Relaxed structures from a DFT study of the fcc Cu(111) / fcc Ir(111) junction

They can include metastable forms and reference structures, such as a clean host or a free molecule. Learned potentials proposed many of the starting structures, and made any amorphous part.

The stack (Cu65Ir60), relaxed in r2SCAN under constraints:
125
Lattice="9.2675 0 0 -4.6338 8.0259 0 0 0 33" pbc="T T F"
Cu 5.347 0.206 6.5
Cu 2.852 0.823 6.5
Cu 0.356 1.441 6.5
Cu 7.129 2.058 6.5
Cu 4.634 2.675 6.5
Cu 2.139 3.293 6.5
Cu -0.356 3.91 6.5
Cu 6.416 4.527 6.5
Cu 3.921 5.145 6.5
Cu 1.426 5.762 6.5
Cu -1.069 6.38 6.5
Cu -3.564 6.997 6.5
Cu 3.208 7.614 6.5
Cu 1.426 0.412 8.54
Cu 8.198 1.029 8.54
Cu 5.703 1.646 8.54
Cu 3.208 2.264 8.54
Cu 0.713 2.881 8.54
Cu -1.782 3.498 8.54
Cu 4.99 4.116 8.54
Cu 2.495 4.733 8.54
Cu 0 5.351 8.54
Cu -2.495 5.968 8.54
Cu 4.277 6.585 8.54
Cu 1.782 7.203 8.54
Cu -0.713 7.82 8.54
Cu 1.064 4.315 10.549
Cu 6.757 0.599 10.579
Cu 4.266 1.244 10.579
Cu 1.768 1.845 10.57
Cu -0.722 2.44 10.562
Cu 6.073 3.079 10.579
Cu 3.582 3.703 10.561
Cu -1.423 4.939 10.572
Cu 5.364 5.549 10.585
Cu 2.847 6.159 10.569
Cu 0.334 6.802 10.562
Cu -2.155 7.418 10.587
Cu 4.618 7.998 10.585
Cu 5.298 0.224 12.626
Cu 2.837 0.865 12.64
Cu 0.345 1.39 12.611
Cu 7.125 2.004 12.626
Cu 4.67 2.697 12.622
Cu 2.169 3.312 12.557
Cu -0.355 3.849 12.564
Cu 6.458 4.504 12.642
Cu 3.944 5.153 12.607
Cu 1.368 5.774 12.56
Cu -1.105 6.394 12.617
Cu 3.158 7.576 12.638
Cu -3.573 6.987 12.664
Cu 2.429 4.856 14.543
Cu 0.856 2.823 14.553
Cu -0.11 5.216 14.56
Cu 1.492 0.406 14.7
Cu 8.226 0.942 14.679
Cu 5.698 1.645 14.722
Cu 3.307 2.425 14.657
Cu -1.692 3.32 14.67
Cu 5.021 4.194 14.672
Cu -2.527 5.899 14.704
Cu 4.21 6.629 14.694
Cu 1.574 7.187 14.666
Cu -0.799 7.812 14.677
Ir 0.273 0.333 16.921
Ir 4.951 0.334 16.911
Ir 2.583 1.66 16.92
Ir 7.237 1.696 16.91
Ir 0.265 3.03 16.941
Ir 4.916 2.992 16.91
Ir 2.618 4.319 16.944
Ir -2.021 4.381 16.918
Ir 0.324 5.711 16.941
Ir 4.948 5.67 16.919
Ir -2.016 7.048 16.919
Ir 2.642 7.013 16.921
Ir 1.838 0.334 19.148
Ir 6.482 0.338 19.131
Ir -0.478 1.675 19.135
Ir 4.156 1.671 19.131
Ir 1.835 3.006 19.131
Ir 6.474 3.019 19.131
Ir 4.165 4.348 19.137
Ir -0.478 4.363 19.133
Ir -2.791 5.695 19.149
Ir 1.855 5.686 19.132
Ir -0.474 7.03 19.137
Ir 4.167 7.023 19.147
Ir 3.387 0.337 21.383
Ir 8.02 0.34 21.381
Ir 1.068 1.676 21.384
Ir 5.702 1.676 21.372
Ir -1.248 3.015 21.377
Ir 3.385 3.012 21.377
Ir 1.069 4.351 21.375
Ir 5.702 4.35 21.384
Ir -1.247 5.69 21.385
Ir 3.386 5.688 21.383
Ir -3.565 7.026 21.393
Ir 1.071 7.026 21.377
Ir 0.296 0.338 23.602
Ir 4.929 0.338 23.602
Ir 2.612 1.676 23.602
Ir 7.246 1.676 23.602
Ir 0.296 3.013 23.602
Ir 4.929 3.013 23.602
Ir -2.021 4.351 23.602
Ir 2.612 4.351 23.602
Ir 0.296 5.689 23.602
Ir 4.929 5.689 23.602
Ir -2.021 7.026 23.602
Ir 2.612 7.026 23.602
Ir 1.84 0.338 25.841
Ir 6.474 0.338 25.841
Ir -0.477 1.676 25.841
Ir 4.157 1.676 25.841
Ir 1.84 3.013 25.841
Ir 6.474 3.013 25.841
Ir -0.477 4.351 25.841
Ir 4.157 4.351 25.841
Ir -2.794 5.689 25.841
Ir 1.84 5.689 25.841
Ir -0.477 7.026 25.841
Ir 4.157 7.026 25.841

The stack (Cu65Ir60), relaxed in r2SCAN under constraints:
125
Lattice="9.2675 0 0 -4.6338 8.0259 0 0 0 33" pbc="T T F"
Cu 5.347 0.206 6.5
Cu 2.852 0.823 6.5
Cu 0.356 1.441 6.5
Cu 7.129 2.058 6.5
Cu 4.634 2.675 6.5
Cu 2.139 3.293 6.5
Cu -0.356 3.91 6.5
Cu 6.416 4.527 6.5
Cu 3.921 5.145 6.5
Cu 1.426 5.762 6.5
Cu -1.069 6.38 6.5
Cu -3.564 6.997 6.5
Cu 3.208 7.614 6.5
Cu 1.426 0.412 8.54
Cu 8.198 1.029 8.54
Cu 5.703 1.646 8.54
Cu 3.208 2.264 8.54
Cu 0.713 2.881 8.54
Cu -1.782 3.498 8.54
Cu 4.99 4.116 8.54
Cu 2.495 4.733 8.54
Cu 0 5.351 8.54
Cu -2.495 5.968 8.54
Cu 4.277 6.585 8.54
Cu 1.782 7.203 8.54
Cu -0.713 7.82 8.54
Cu 6.791 0.607 10.579
Cu 4.268 1.227 10.561
Cu 1.762 1.867 10.567
Cu -0.724 2.468 10.592
Cu 6.046 3.057 10.583
Cu 3.547 3.697 10.577
Cu 1.055 4.332 10.579
Cu -1.442 4.92 10.569
Cu 5.342 5.528 10.569
Cu 2.867 6.171 10.576
Cu 0.365 6.789 10.556
Cu -2.145 7.399 10.552
Cu -4.623 8.023 10.58
Cu 5.356 0.221 12.578
Cu 2.797 0.829 12.558
Cu 0.342 1.445 12.64
Cu 4.573 2.657 12.621
Cu 2.094 3.324 12.63
Cu -0.37 3.931 12.643
Cu 6.398 4.462 12.622
Cu 3.919 5.116 12.633
Cu 1.464 5.798 12.607
Cu -1.052 6.368 12.553
Cu -3.552 6.931 12.588
Cu 3.256 7.605 12.642
Cu 7.118 2.036 12.659
Cu -0.767 7.868 14.505
Cu 1.367 0.237 14.604
Cu 0.133 5.478 14.628
Cu -2.35 5.839 14.591
Cu 1.802 7.35 14.647
Cu 8.185 1.012 14.712
Cu 5.573 1.705 14.661
Cu 3.006 2.223 14.653
Cu 0.661 2.868 14.687
Cu -1.724 3.464 14.702
Cu 4.959 4.048 14.697
Cu 2.499 4.783 14.715
Cu 4.351 6.468 14.693
Ir 6.341 0.943 16.919
Ir 1.708 1.007 16.932
Ir -0.634 2.321 16.917
Ir 4.038 2.307 16.922
Ir 1.696 3.644 16.915
Ir 6.304 3.648 16.921
Ir -0.672 4.976 16.923
Ir 3.996 4.995 16.91
Ir 1.67 6.29 16.914
Ir -2.975 6.354 16.93
Ir 4.005 7.674 16.916
Ir -0.625 7.647 16.957
Ir 3.239 0.975 19.13
Ir 7.869 0.975 19.148
Ir 0.913 2.315 19.143
Ir 5.559 2.307 19.14
Ir -1.406 3.643 19.149
Ir 3.236 3.647 19.133
Ir 0.908 4.979 19.131
Ir 5.547 4.989 19.132
Ir -1.409 6.319 19.13
Ir 3.229 6.325 19.132
Ir -3.722 7.675 19.138
Ir 0.922 7.657 19.135
Ir 0.141 0.974 21.388
Ir 4.776 0.972 21.379
Ir 2.46 2.31 21.379
Ir 7.091 2.31 21.391
Ir 0.141 3.648 21.386
Ir 4.776 3.649 21.377
Ir -2.177 4.987 21.383
Ir 2.457 4.985 21.374
Ir 0.14 6.322 21.377
Ir 4.774 6.325 21.377
Ir -2.175 7.661 21.376
Ir 2.457 7.66 21.384
Ir 1.685 0.973 23.602
Ir 6.318 0.973 23.602
Ir -0.632 2.31 23.602
Ir 4.002 2.31 23.602
Ir 1.685 3.648 23.602
Ir 6.318 3.648 23.602
Ir -0.632 4.986 23.602
Ir 4.002 4.986 23.602
Ir -2.949 6.323 23.602
Ir 1.685 6.323 23.602
Ir -0.632 7.661 23.602
Ir 4.002 7.661 23.602
Ir 3.229 0.973 25.841
Ir 7.863 0.973 25.841
Ir 0.912 2.31 25.841
Ir 5.546 2.31 25.841
Ir -1.404 3.648 25.841
Ir 3.229 3.648 25.841
Ir 0.912 4.986 25.841
Ir 5.546 4.986 25.841
Ir -1.404 6.323 25.841
Ir 3.229 6.323 25.841
Ir -3.721 7.661 25.841
Ir 0.912 7.661 25.841

The stack (Cu64Ir60), relaxed in r2SCAN under constraints:
124
Lattice="9.2675 0 0 -4.6338 8.0259 0 0 0 33" pbc="T T F"
Cu 5.347 0.206 6.5
Cu 2.852 0.823 6.5
Cu 0.356 1.441 6.5
Cu 7.129 2.058 6.5
Cu 4.634 2.675 6.5
Cu 2.139 3.293 6.5
Cu -0.356 3.91 6.5
Cu 6.416 4.527 6.5
Cu 3.921 5.145 6.5
Cu 1.426 5.762 6.5
Cu -1.069 6.38 6.5
Cu -3.564 6.997 6.5
Cu 3.208 7.614 6.5
Cu 1.426 0.412 8.54
Cu 8.198 1.029 8.54
Cu 5.703 1.646 8.54
Cu 3.208 2.264 8.54
Cu 0.713 2.881 8.54
Cu -1.782 3.498 8.54
Cu 4.99 4.116 8.54
Cu 2.495 4.733 8.54
Cu 0 5.351 8.54
Cu -2.495 5.968 8.54
Cu 4.277 6.585 8.54
Cu 1.782 7.203 8.54
Cu -0.713 7.82 8.54
Cu 6.783 0.615 10.534
Cu 6.002 3.099 10.549
Cu 0.036 0.018 10.565
Cu 4.274 1.193 10.558
Cu 1.8 1.839 10.596
Cu -0.724 2.474 10.568
Cu 3.539 3.708 10.589
Cu 1.06 4.301 10.596
Cu -1.46 4.912 10.582
Cu 5.329 5.57 10.58
Cu 2.86 6.187 10.579
Cu 0.355 6.732 10.557
Cu -2.128 7.376 10.578
Cu 5.428 0.081 12.524
Cu 7.004 2.116 12.526
Cu 2.869 0.712 12.636
Cu 0.327 1.544 12.627
Cu 4.519 2.548 12.597
Cu -0.41 3.938 12.639
Cu 6.299 4.516 12.64
Cu 3.924 5.147 12.64
Cu 1.536 5.732 12.633
Cu -1.038 6.3 12.637
Cu 3.306 7.73 12.578
Cu 2.113 3.265 12.662
Cu -3.539 7.018 12.651
Cu 0.476 0.384 14.71
Cu 5.055 0.625 14.745
Cu 7.548 1.713 14.743
Cu 2.835 1.932 14.709
Cu 0.532 3.1 14.71
Cu 5.239 3.254 14.719
Cu -1.751 4.493 14.713
Cu 2.754 4.522 14.71
Cu 5.126 5.809 14.708
Cu 0.381 5.856 14.715
Cu 2.648 7.09 14.724
Cu -1.876 7.238 14.708
Ir -2.606 5.842 16.849
Ir 2.025 0.496 16.854
Ir 6.655 0.488 16.862
Ir -0.282 1.823 16.868
Ir 4.342 1.843 16.87
Ir 2.026 3.168 16.866
Ir 6.671 3.162 16.859
Ir -0.288 4.499 16.862
Ir 4.34 4.505 16.857
Ir 2.015 5.836 16.868
Ir -0.296 7.185 16.855
Ir 4.335 7.172 16.852
Ir 3.573 0.493 19.078
Ir 8.207 0.489 19.078
Ir 1.259 1.828 19.087
Ir 5.892 1.829 19.08
Ir -1.058 3.165 19.083
Ir 3.573 3.17 19.088
Ir 1.255 4.502 19.09
Ir 5.892 4.503 19.074
Ir -1.06 5.843 19.076
Ir 3.572 5.84 19.08
Ir -3.378 7.179 19.072
Ir 1.254 7.179 19.081
Ir 0.482 0.489 21.322
Ir 5.116 0.491 21.323
Ir 2.8 1.828 21.326
Ir 7.433 1.828 21.324
Ir 0.481 3.165 21.328
Ir 5.117 3.167 21.324
Ir -1.835 4.504 21.321
Ir 2.799 4.505 21.328
Ir 0.481 5.842 21.325
Ir 5.117 5.841 21.32
Ir -1.836 7.179 21.32
Ir 2.799 7.179 21.323
Ir 2.026 0.491 23.546
Ir 6.659 0.491 23.546
Ir -0.291 1.828 23.546
Ir 4.343 1.828 23.546
Ir 2.026 3.166 23.546
Ir 6.659 3.166 23.546
Ir -0.291 4.504 23.546
Ir 4.343 4.504 23.546
Ir -2.608 5.841 23.546
Ir 2.026 5.841 23.546
Ir -0.291 7.179 23.546
Ir 4.343 7.179 23.546
Ir 3.57 0.491 25.784
Ir 8.204 0.491 25.784
Ir 1.253 1.828 25.784
Ir 5.887 1.828 25.784
Ir -1.063 3.166 25.784
Ir 3.57 3.166 25.784
Ir 1.253 4.504 25.784
Ir 5.887 4.504 25.784
Ir -1.063 5.841 25.784
Ir 3.57 5.841 25.784
Ir -3.38 7.179 25.784
Ir 1.253 7.179 25.784

The stack (Cu64Ir60), relaxed in r2SCAN under constraints:
124
Lattice="9.2675 0 0 -4.6338 8.0259 0 0 0 33" pbc="T T F"
Cu 5.347 0.206 6.5
Cu 2.852 0.823 6.5
Cu 0.356 1.441 6.5
Cu 7.129 2.058 6.5
Cu 4.634 2.675 6.5
Cu 2.139 3.293 6.5
Cu -0.356 3.91 6.5
Cu 6.416 4.527 6.5
Cu 3.921 5.145 6.5
Cu 1.426 5.762 6.5
Cu -1.069 6.38 6.5
Cu -3.564 6.997 6.5
Cu 3.208 7.614 6.5
Cu 1.426 0.412 8.54
Cu 8.198 1.029 8.54
Cu 5.703 1.646 8.54
Cu 3.208 2.264 8.54
Cu 0.713 2.881 8.54
Cu -1.782 3.498 8.54
Cu 4.99 4.116 8.54
Cu 2.495 4.733 8.54
Cu 0 5.351 8.54
Cu -2.495 5.968 8.54
Cu 4.277 6.585 8.54
Cu 1.782 7.203 8.54
Cu -0.713 7.82 8.54
Cu 1.778 1.845 10.533
Cu 6.791 0.596 10.58
Cu 4.317 1.259 10.556
Cu -0.716 2.438 10.569
Cu 6.073 3.084 10.595
Cu 3.538 3.708 10.568
Cu 1.014 4.338 10.555
Cu -1.444 4.946 10.595
Cu 5.335 5.532 10.595
Cu 2.821 6.153 10.58
Cu 0.35 6.813 10.58
Cu -2.125 7.415 10.57
Cu 4.633 7.965 10.557
Cu 2.946 0.929 12.541
Cu 0.404 1.289 12.541
Cu 1.983 3.311 12.537
Cu 5.383 0.262 12.644
Cu 7.128 1.989 12.638
Cu 4.587 2.801 12.621
Cu -0.459 3.801 12.622
Cu 3.854 5.163 12.637
Cu 1.337 5.758 12.643
Cu -1.029 6.405 12.638
Cu -3.44 6.958 12.623
Cu 3.233 7.537 12.644
Cu 6.406 4.521 12.664
Cu 2.393 0.423 14.737
Cu 7.132 0.558 14.71
Cu 4.865 1.722 14.714
Cu 0.21 2.016 14.737
Cu 2.68 3.11 14.74
Cu 7.206 3.257 14.709
Cu 4.899 4.452 14.709
Cu 0.317 4.6 14.715
Cu -2.177 5.856 14.709
Cu 2.599 5.87 14.71
Cu 0.197 7.142 14.71
Cu 4.743 7.246 14.715
Ir 1.761 7.198 16.85
Ir 4.071 0.502 16.855
Ir 8.708 0.52 16.855
Ir 1.761 1.848 16.862
Ir 6.397 1.851 16.858
Ir -0.556 3.199 16.87
Ir 4.09 3.178 16.871
Ir 1.772 4.521 16.856
Ir 6.395 4.523 16.867
Ir -0.56 5.86 16.858
Ir 4.081 5.857 16.858
Ir -2.884 7.192 16.869
Ir 0.99 0.511 19.08
Ir 5.624 0.509 19.074
Ir 3.309 1.846 19.08
Ir 7.942 1.85 19.08
Ir 0.994 3.186 19.08
Ir 5.629 3.184 19.089
Ir -1.325 4.526 19.089
Ir 3.311 4.522 19.081
Ir 0.993 5.86 19.074
Ir 5.624 5.859 19.089
Ir -1.327 7.197 19.081
Ir 3.309 7.2 19.074
Ir 2.534 0.51 21.324
Ir 7.168 0.509 21.32
Ir 0.218 1.848 21.324
Ir 4.851 1.846 21.324
Ir 2.535 3.185 21.324
Ir 7.169 3.185 21.328
Ir 0.219 4.523 21.324
Ir 4.85 4.522 21.328
Ir -2.099 5.861 21.328
Ir 2.534 5.861 21.32
Ir 0.219 7.198 21.32
Ir 4.85 7.199 21.324
Ir 4.078 0.51 23.546
Ir 8.712 0.51 23.546
Ir 1.762 1.847 23.546
Ir 6.395 1.847 23.546
Ir -0.555 3.185 23.546
Ir 4.078 3.185 23.546
Ir 1.762 4.523 23.546
Ir 6.395 4.523 23.546
Ir -0.555 5.86 23.546
Ir 4.078 5.86 23.546
Ir -2.872 7.198 23.546
Ir 1.762 7.198 23.546
Ir 0.989 0.51 25.784
Ir 5.623 0.51 25.784
Ir 3.306 1.847 25.784
Ir 7.94 1.847 25.784
Ir 0.989 3.185 25.784
Ir 5.623 3.185 25.784
Ir -1.328 4.523 25.784
Ir 3.306 4.523 25.784
Ir 0.989 5.86 25.784
Ir 5.623 5.86 25.784
Ir -1.328 7.198 25.784
Ir 3.306 7.198 25.784

The stack (Cu64Ir60), relaxed in r2SCAN under constraints:
124
Lattice="9.2675 0 0 -4.6338 8.0259 0 0 0 33" pbc="T T F"
Cu 5.347 0.206 6.5
Cu 2.852 0.823 6.5
Cu 0.356 1.441 6.5
Cu 7.129 2.058 6.5
Cu 4.634 2.675 6.5
Cu 2.139 3.293 6.5
Cu -0.356 3.91 6.5
Cu 6.416 4.527 6.5
Cu 3.921 5.145 6.5
Cu 1.426 5.762 6.5
Cu -1.069 6.38 6.5
Cu -3.564 6.997 6.5
Cu 3.208 7.614 6.5
Cu 1.426 0.412 8.54
Cu 8.198 1.029 8.54
Cu 5.703 1.646 8.54
Cu 3.208 2.264 8.54
Cu 0.713 2.881 8.54
Cu -1.782 3.498 8.54
Cu 4.99 4.116 8.54
Cu 2.495 4.733 8.54
Cu 0 5.351 8.54
Cu -2.495 5.968 8.54
Cu 4.277 6.585 8.54
Cu 1.782 7.203 8.54
Cu -0.713 7.82 8.54
Cu 2.891 6.202 10.55
Cu 0.353 6.763 10.534
Cu 0.016 0.004 10.591
Cu 6.742 0.628 10.556
Cu 4.226 1.247 10.556
Cu 1.768 1.851 10.599
Cu -0.731 2.447 10.598
Cu 6.024 3.08 10.574
Cu 3.556 3.729 10.582
Cu 1.079 4.311 10.573
Cu -1.428 4.883 10.566
Cu 5.366 5.548 10.577
Cu -2.131 7.375 10.579
Cu 5.209 0.175 12.515
Cu 1.547 5.814 12.533
Cu 2.769 0.712 12.639
Cu 7.018 2.09 12.629
Cu 4.547 2.656 12.632
Cu 2.189 3.293 12.644
Cu -0.255 3.871 12.639
Cu 6.416 4.481 12.647
Cu 3.968 5.221 12.636
Cu -1.011 6.221 12.577
Cu -3.567 6.966 12.639
Cu 3.154 7.762 12.602
Cu 0.338 1.46 12.669
Cu 1.07 0.26 14.709
Cu 8.056 1.506 14.708
Cu 3.432 1.663 14.716
Cu 0.97 2.911 14.709
Cu 5.751 2.935 14.712
Cu 3.32 4.194 14.715
Cu -1.367 4.326 14.713
Cu 0.89 5.555 14.742
Cu 5.634 5.592 14.712
Cu 3.345 6.767 14.72
Cu -1.303 7.089 14.727
Cu 5.811 0.243 14.751
Ir 8.762 0.233 16.846
Ir 1.811 1.584 16.843
Ir -0.514 2.92 16.845
Ir 4.135 0.253 16.856
Ir 6.452 1.585 16.859
Ir 4.133 2.921 16.86
Ir 1.803 4.253 16.851
Ir 6.439 4.26 16.863
Ir -0.523 5.601 16.863
Ir 4.125 5.584 16.864
Ir -2.829 6.933 16.853
Ir 1.808 6.921 16.858
Ir 2.581 0.244 19.087
Ir 7.215 0.241 19.089
Ir 0.262 1.58 19.082
Ir 4.9 1.582 19.096
Ir 2.579 2.918 19.09
Ir 7.215 2.92 19.097
Ir 0.261 4.256 19.088
Ir 4.897 4.255 19.104
Ir -2.058 5.595 19.101
Ir 2.579 5.591 19.095
Ir 0.263 6.932 19.091
Ir 4.897 6.931 19.094
Ir 4.124 0.244 21.344
Ir 8.759 0.244 21.342
Ir 1.807 1.581 21.34
Ir 6.442 1.58 21.345
Ir -0.508 2.918 21.342
Ir 4.123 2.918 21.346
Ir 1.807 4.256 21.343
Ir 6.442 4.256 21.348
Ir -0.509 5.594 21.344
Ir 4.124 5.595 21.347
Ir -2.826 6.933 21.345
Ir 1.808 6.932 21.344
Ir 1.036 0.243 23.559
Ir 5.67 0.243 23.559
Ir 3.353 1.581 23.559
Ir 7.987 1.581 23.559
Ir 1.036 2.919 23.559
Ir 5.67 2.919 23.559
Ir -1.281 4.256 23.559
Ir 3.353 4.256 23.559
Ir 1.036 5.594 23.559
Ir 5.67 5.594 23.559
Ir -1.281 6.931 23.559
Ir 3.353 6.931 23.559
Ir 2.581 0.243 25.798
Ir 7.214 0.243 25.798
Ir 0.264 1.581 25.798
Ir 4.897 1.581 25.798
Ir 2.581 2.919 25.798
Ir 7.214 2.919 25.798
Ir 0.264 4.256 25.798
Ir 4.897 4.256 25.798
Ir -2.053 5.594 25.798
Ir 2.581 5.594 25.798
Ir 0.264 6.931 25.798
Ir 4.897 6.931 25.798

The stack (Cu63Ir60), relaxed in r2SCAN under constraints:
123
Lattice="9.2675 0 0 -4.6338 8.0259 0 0 0 33" pbc="T T F"
Cu 5.347 0.206 6.5
Cu 2.852 0.823 6.5
Cu 0.356 1.441 6.5
Cu 7.129 2.058 6.5
Cu 4.634 2.675 6.5
Cu 2.139 3.293 6.5
Cu -0.356 3.91 6.5
Cu 6.416 4.527 6.5
Cu 3.921 5.145 6.5
Cu 1.426 5.762 6.5
Cu -1.069 6.38 6.5
Cu -3.564 6.997 6.5
Cu 3.208 7.614 6.5
Cu 1.426 0.412 8.54
Cu 8.198 1.029 8.54
Cu 5.703 1.646 8.54
Cu 3.208 2.264 8.54
Cu 0.713 2.881 8.54
Cu -1.782 3.498 8.54
Cu 4.99 4.116 8.54
Cu 2.495 4.733 8.54
Cu 0 5.351 8.54
Cu -2.495 5.968 8.54
Cu 4.277 6.585 8.54
Cu 1.782 7.203 8.54
Cu -0.713 7.82 8.54
Cu 0.023 0.01 10.594
Cu 6.784 0.567 10.552
Cu 4.306 1.24 10.566
Cu 1.749 1.862 10.592
Cu -0.719 2.432 10.595
Cu 6.061 3.073 10.576
Cu 3.548 3.695 10.575
Cu 1.018 4.324 10.551
Cu -1.456 4.956 10.567
Cu 5.346 5.561 10.575
Cu 2.841 6.133 10.566
Cu 0.353 6.785 10.563
Cu -2.112 7.438 10.55
Cu 5.382 0.157 12.616
Cu 2.886 0.967 12.573
Cu 7.093 1.902 12.581
Cu 4.6 2.711 12.619
Cu 2.014 3.381 12.579
Cu -0.512 3.865 12.579
Cu 6.389 4.479 12.618
Cu 3.965 5.138 12.617
Cu 1.364 5.738 12.617
Cu -1.057 6.431 12.617
Cu -3.424 7.041 12.577
Cu 3.31 7.493 12.577
Cu 0.346 1.431 12.914
Cu 7.258 0.254 14.668
Cu 5.012 1.445 14.663
Cu 2.774 2.63 14.663
Cu 7.394 2.931 14.664
Cu 0.518 4.096 14.666
Cu 4.993 4.114 14.665
Cu 2.674 5.444 14.663
Cu -1.967 5.458 14.663
Cu 0.362 6.791 14.66
Cu 4.821 6.784 14.666
Cu -2.048 7.999 14.666
Ir 4.217 0.102 16.787
Ir 8.855 0.118 16.789
Ir 1.891 1.433 16.787
Ir 6.549 1.455 16.798
Ir -0.399 2.77 16.789
Ir 4.227 2.775 16.806
Ir 1.912 4.099 16.798
Ir 6.538 4.122 16.805
Ir -0.41 5.45 16.788
Ir 4.216 5.45 16.805
Ir -2.747 6.793 16.797
Ir 1.906 6.795 16.788
Ir 1.133 0.102 19.016
Ir 5.769 0.104 19.007
Ir 3.45 1.438 19.013
Ir 8.087 1.442 19.016
Ir 1.137 2.776 19.016
Ir 5.771 2.78 19.023
Ir -1.179 4.115 19.013
Ir 3.454 4.113 19.023
Ir 1.136 5.453 19.007
Ir 5.766 5.453 19.023
Ir -1.183 6.79 19.007
Ir 3.452 6.794 19.013
Ir 2.677 0.101 21.256
Ir 7.31 0.104 21.257
Ir 0.361 1.44 21.259
Ir 4.991 1.439 21.253
Ir 2.676 2.777 21.26
Ir 7.312 2.777 21.26
Ir 0.362 4.116 21.256
Ir 4.994 4.116 21.265
Ir -1.954 5.451 21.253
Ir 2.678 5.457 21.253
Ir 0.361 6.791 21.253
Ir 4.994 6.792 21.26
Ir 4.221 0.103 23.479
Ir 8.855 0.103 23.479
Ir 1.905 1.44 23.479
Ir 6.538 1.44 23.479
Ir -0.412 2.778 23.479
Ir 4.221 2.778 23.479
Ir 1.905 4.116 23.479
Ir 6.538 4.116 23.479
Ir -0.412 5.453 23.479
Ir 4.221 5.453 23.479
Ir -2.729 6.791 23.479
Ir 1.905 6.791 23.479
Ir 1.132 0.103 25.718
Ir 5.766 0.103 25.718
Ir 3.449 1.44 25.718
Ir 8.083 1.44 25.718
Ir 1.132 2.778 25.718
Ir 5.766 2.778 25.718
Ir -1.185 4.116 25.718
Ir 3.449 4.116 25.718
Ir 1.132 5.453 25.718
Ir 5.766 5.453 25.718
Ir -1.185 6.791 25.718
Ir 3.449 6.791 25.718

One of the parted halves (Cu65), relaxed in r2SCAN with the first 26 atoms held:
65
Lattice="9.2675 0 0 -4.6338 8.0259 0 0 0 33" pbc="T T F"
Cu 5.347 0.206 6.5
Cu 2.852 0.823 6.5
Cu 0.356 1.441 6.5
Cu 7.129 2.058 6.5
Cu 4.634 2.675 6.5
Cu 2.139 3.293 6.5
Cu -0.356 3.91 6.5
Cu 6.416 4.527 6.5
Cu 3.921 5.145 6.5
Cu 1.426 5.762 6.5
Cu -1.069 6.38 6.5
Cu -3.564 6.997 6.5
Cu 3.208 7.614 6.5
Cu 1.426 0.412 8.54
Cu 8.198 1.029 8.54
Cu 5.703 1.646 8.54
Cu 3.208 2.264 8.54
Cu 0.713 2.881 8.54
Cu -1.782 3.498 8.54
Cu 4.99 4.116 8.54
Cu 2.495 4.733 8.54
Cu 0 5.351 8.54
Cu -2.495 5.968 8.54
Cu 4.277 6.585 8.54
Cu 1.782 7.203 8.54
Cu -0.713 7.82 8.54
Cu 9.263 0 10.578
Cu 6.77 0.617 10.577
Cu 4.275 1.234 10.577
Cu 1.78 1.852 10.575
Cu -0.715 2.47 10.577
Cu 6.057 3.088 10.577
Cu 3.559 3.705 10.576
Cu 1.065 4.322 10.577
Cu -1.429 4.941 10.576
Cu 5.343 5.557 10.577
Cu 2.849 6.173 10.578
Cu 0.353 6.791 10.577
Cu -2.143 7.409 10.577
Cu 5.344 0.208 12.613
Cu 2.848 0.823 12.612
Cu 0.354 1.442 12.613
Cu 7.126 2.058 12.614
Cu 4.629 2.677 12.612
Cu 2.133 3.293 12.613
Cu -0.363 3.913 12.613
Cu 6.412 4.529 12.613
Cu 3.919 5.145 12.615
Cu 1.42 5.763 12.613
Cu -1.075 6.382 12.613
Cu -3.571 7 12.615
Cu 3.204 7.614 12.616
Cu 1.421 0.412 14.628
Cu 8.193 1.028 14.629
Cu 5.698 1.647 14.627
Cu 3.203 2.263 14.626
Cu 0.706 2.881 14.625
Cu -1.788 3.498 14.628
Cu 4.987 4.115 14.628
Cu 2.49 4.732 14.626
Cu -0.006 5.35 14.627
Cu -2.5 5.968 14.627
Cu 4.272 6.585 14.631
Cu 1.775 7.202 14.628
Cu -0.717 7.821 14.626

One of the parted halves (Ir60), relaxed in r2SCAN with the first 24 atoms held:
60
Lattice="9.2675 0 0 -4.6338 8.0259 0 0 0 33" pbc="T T F"
Ir 2.026 0.491 23.546
Ir 6.659 0.491 23.546
Ir -0.291 1.828 23.546
Ir 4.343 1.828 23.546
Ir 2.026 3.166 23.546
Ir 6.659 3.166 23.546
Ir -0.291 4.504 23.546
Ir 4.343 4.504 23.546
Ir -2.608 5.841 23.546
Ir 2.026 5.841 23.546
Ir -0.291 7.179 23.546
Ir 4.343 7.179 23.546
Ir 3.57 0.491 25.784
Ir 8.204 0.491 25.784
Ir 1.253 1.828 25.784
Ir 5.887 1.828 25.784
Ir -1.063 3.166 25.784
Ir 3.57 3.166 25.784
Ir 1.253 4.504 25.784
Ir 5.887 4.504 25.784
Ir -1.063 5.841 25.784
Ir 3.57 5.841 25.784
Ir -3.38 7.179 25.784
Ir 1.253 7.179 25.784
Ir 2.029 0.49 16.886
Ir 6.663 0.489 16.886
Ir -0.288 1.827 16.886
Ir 4.346 1.827 16.886
Ir 2.03 3.165 16.886
Ir 6.663 3.165 16.886
Ir -0.287 4.502 16.887
Ir 4.347 4.503 16.886
Ir -2.604 5.84 16.885
Ir 2.029 5.84 16.886
Ir -0.289 7.178 16.886
Ir 4.346 7.178 16.886
Ir 3.575 0.49 19.081
Ir 8.21 0.49 19.081
Ir 1.259 1.828 19.083
Ir 5.892 1.828 19.082
Ir -1.058 3.165 19.083
Ir 3.575 3.165 19.082
Ir 1.259 4.503 19.081
Ir 5.893 4.503 19.08
Ir -1.058 5.841 19.083
Ir 3.575 5.841 19.083
Ir -3.375 7.178 19.081
Ir 1.259 7.178 19.081
Ir 0.483 0.49 21.318
Ir 5.117 0.49 21.317
Ir 2.8 1.828 21.318
Ir 7.434 1.828 21.317
Ir 0.483 3.165 21.318
Ir 5.117 3.166 21.317
Ir -1.834 4.504 21.317
Ir 2.8 4.503 21.317
Ir 0.483 5.841 21.317
Ir 5.117 5.841 21.317
Ir -1.834 7.179 21.318
Ir 2.8 7.179 21.317
